Relaxed surfaces of BaHfN2 (P4/nmm)

Miller indices refer to the conventional cell with roughly a = 4.1 Å, c = 8.4 Å. A slab's termination, or an adsorbate's site, needn't be the most stable one. Unless it was free, the lattice is the bulk crystal's, which may come from another functional.

A (221) slab (16 Ba, 16 Hf and 32 N atoms), relaxed in r2SCAN:
64
Lattice="5.8446 0 0 2.9223 17.037 0 0 0 27.316" pbc="T T F"
N 1.272 3.328 8.169
Hf 2.881 12.753 8.228
N 2.858 14.692 8.48
Ba 5.783 14.94 8.517
Ba 5.791 0.419 8.791
N 2.679 0.508 9.146
Hf 2.692 2.483 9.297
N 7.341 12.013 9.41
N 4.293 12.086 9.419
Hf 5.965 4.126 9.594
Ba 2.929 6.36 9.803
N 6.017 6.098 9.981
Ba 5.867 8.787 10.167
N 2.926 8.954 10.464
N 4.355 3.113 10.613
Hf 2.915 10.937 10.704
N 1.442 3.124 10.885
Hf 5.831 12.38 10.858
N 5.84 14.332 11.182
Ba 2.901 14.474 11.311
N 5.801 0.221 11.712
Ba 5.805 16.957 11.78
Hf 5.813 2.14 12.107
N 4.378 11.41 12.226
N 7.307 11.416 12.226
Hf 2.943 3.603 12.328
N 2.958 5.549 12.569
Ba 5.878 5.853 12.706
Ba 2.935 8.303 13.111
N 5.852 8.521 13.084
Hf 5.847 10.457 13.49
N 4.381 2.642 13.635
N 1.464 2.618 13.681
Hf 2.92 11.84 13.826
N 2.915 13.776 14.232
Ba 5.832 13.994 14.205
Ba 2.889 16.445 14.61
N 5.809 16.748 14.747
Hf 2.901 1.658 14.988
N 4.389 10.887 15.09
N 7.304 10.881 15.09
Hf 5.876 3.12 15.209
Ba 2.962 5.34 15.536
N 5.888 5.039 15.604
Ba 5.866 7.824 16.005
N 2.926 7.965 16.134
N 4.403 2.137 16.431
Hf 2.936 9.917 16.458
Hf 5.851 11.361 16.612
N 1.49 2.147 16.703
N 5.841 13.343 16.852
Ba 2.9 13.511 17.149
N 8.594 16.199 17.335
Ba 5.838 15.937 17.513
Hf 5.724 1.135 17.722
N 4.474 10.211 17.897
N 7.271 10.284 17.906
Hf 3.153 2.777 18.019
N 3.166 4.752 18.17
Ba 5.899 4.841 18.525
Ba 2.984 7.358 18.799
N 5.909 7.605 18.836
N 4.573 1.933 19.147
Hf 5.886 9.544 19.088

A (311) slab (16 Ba, 16 Hf and 32 N atoms), relaxed in r2SCAN:
64
Lattice="9.3547 0 0 -3.8772 11.8657 0 0 0 25.9099" pbc="T T F"
Hf -0.876 8.044 8.026
Ba 7.806 1.46 8.353
N 7.095 6.707 8.526
N 0.889 7.48 8.524
N 4.31 0.374 8.558
Ba 3.372 6.436 8.732
N 0.816 0.548 8.974
Hf -1.315 11.419 9.103
Hf 6.766 4.77 9.357
Ba 1.935 9.861 9.543
N -1.416 9.288 9.567
N 5.212 3.424 9.713
N -0.931 3.772 9.695
Ba 1.578 2.865 9.883
N 4.43 8.438 10.041
Hf 4.868 1.346 10.284
Hf 6.289 7.824 10.257
N 6.663 0.54 10.664
Ba 0.243 6.278 10.872
N 6.171 5.795 11.048
N 2.813 5.301 11.126
Ba 5.2 11.222 11.14
N -0.691 11.749 11.052
Hf 4.525 4.365 11.529
Hf -0.852 9.731 11.791
N 0.934 8.948 12.032
Ba 7.734 2.834 12.153
N -2.453 8.349 12.249
N 4.179 2.373 12.287
N 0.883 1.784 12.47
Ba 3.428 7.759 12.529
Hf 2.644 0.969 12.796
Hf 6.711 6.228 13.113
N -0.883 5.413 13.44
Ba 2.049 11.303 13.38
N 5.176 4.824 13.623
N -1.424 10.714 13.661
Ba 1.62 4.363 13.757
N 4.544 10.114 13.878
Hf -3.025 9.331 14.119
Hf 4.83 2.832 14.381
N 6.542 1.897 14.784
Ba 0.278 7.84 14.77
N 3.184 1.402 14.862
N 6.168 7.313 14.858
Ba -0.243 0.919 15.038
N 2.691 6.657 15.246
Hf 4.486 5.852 15.626
Hf -0.811 11.238 15.653
N 1.048 10.624 15.868
Ba 7.777 4.332 16.027
N 0.931 3.425 16.215
N 4.142 3.774 16.197
N -2.461 9.775 16.342
Ba 3.543 9.202 16.367
Hf 2.589 2.427 16.553
Hf 6.793 7.643 16.807
N -0.816 6.649 16.935
Ba 5.983 0.761 17.178
N 2.26 0.49 17.384
N 5.045 6.823 17.352
N 4.589 11.583 17.386
Ba 1.549 5.737 17.557
Hf -3.001 11.019 17.884

A (211) slab (12 Ba, 12 Hf and 24 N atoms), relaxed in r2SCAN:
48
Lattice="9.2412 0 0 -3.6965 8.5934 0 0 0 26.2741" pbc="T T F"
Ba 5.061 1.913 8.005
Hf -1.552 4.411 8.424
N 2.782 4.726 8.403
N 7.67 2.502 8.765
N 1.687 8.069 8.78
N 6.003 5.078 9.138
Hf 1.466 6.08 9.068
Ba 4.235 8.343 9.291
Ba 1.333 2.449 9.676
N -0.423 5.328 9.851
Hf 4.077 4.664 10.001
N 4.105 2.715 10.435
N -2.396 8.295 10.474
Hf -2.372 6.348 10.742
N 2.266 5.761 10.94
Ba 4.099 0.089 11.125
Ba 6.869 2.75 11.519
N 5.064 5.837 11.757
Hf 0.46 5.112 11.942
N 6.998 0.073 12.157
N 0.485 3.171 12.232
Hf 3.27 6.726 12.537
N -1.376 6.011 12.621
Ba 0.461 0.478 12.944
Ba 3.235 3.1 13.331
Hf 5.971 5.445 13.737
N 1.376 6.16 13.653
N 3.211 0.407 14.042
N 5.94 3.504 14.117
Hf -0.46 7.059 14.332
N 4.178 6.334 14.517
Ba 6.069 0.827 14.755
Ba -0.403 3.489 15.149
N -2.266 6.41 15.334
Hf 2.372 5.823 15.532
N 8.832 0.862 15.839
N 2.396 3.876 15.8
Hf 5.164 7.507 16.273
N 0.423 6.843 16.423
Ba 2.363 1.129 16.598
Ba 5.006 3.828 16.983
N 3.238 7.093 17.136
Hf -1.466 6.091 17.206
N 5.267 1.075 17.509
N -1.687 4.102 17.494
N -2.782 7.445 17.871
Hf 1.552 7.76 17.85
Ba 7.877 1.664 18.269
